Relaxed crystal structures

GeSb2Te4 (R-3m), relaxed in optB86b-vdW:
{"group": "R-3m", "cell": {"a": 4.281, "c": 40.996}, "sites": [["Ge", "3a", 0, 0, 0], ["Sb", "6c", 0, 0, 0.4236], ["Te", "6c", 0, 0, 0.1323], ["Te", "6c", 0, 0, 0.2922]]}

Sb2As2Te3 (R-3m), relaxed in r2SCAN+rVV10:
{"group": "R-3m", "cell": {"a": 4.158, "c": 38.995}, "sites": [["Te", "3a", 0, 0, 0], ["As", "6c", 0, 0, 0.2905], ["Sb", "6c", 0, 0, 0.4187], ["Te", "6c", 0, 0, 0.132]]}

In2GeTe4 (R-3m), relaxed in r2SCAN+rVV10:
{"group": "R-3m", "cell": {"a": 4.238, "c": 40.619}, "sites": [["Ge", "3a", 0, 0, 0], ["In", "6c", 0, 0, 0.4236], ["Te", "6c", 0, 0, 0.1268], ["Te", "6c", 0, 0, 0.2924]]}

SnAs2Te4 (R3m), relaxed in r2SCAN+rVV10:
{"group": "R3m", "cell": {"a": 4.156, "c": 41.139}, "sites": [["Sn", "3a", 0, 0, 0], ["As", "3a", 0, 0, 0.1514], ["As", "3a", 0, 0, 0.5717], ["Te", "3a", 0, 0, 0.2769], ["Te", "3a", 0, 0, 0.4477], ["Te", "3a", 0, 0, 0.7072], ["Te", "3a", 0, 0, 0.8625]]}

SnAs2Te4 (R-3m), relaxed in r2SCAN+rVV10:
{"group": "R-3m", "cell": {"a": 4.157, "c": 82.014}, "sites": [["Te", "6c", 0, 0, 0.314], ["Sn", "6c", 0, 0, 0.0395], ["Te", "6c", 0, 0, 0.4009], ["As", "6c", 0, 0, 0.2465], ["Te", "6c", 0, 0, 0.1083], ["As", "6c", 0, 0, 0.4637], ["Te", "6c", 0, 0, 0.1842]]}
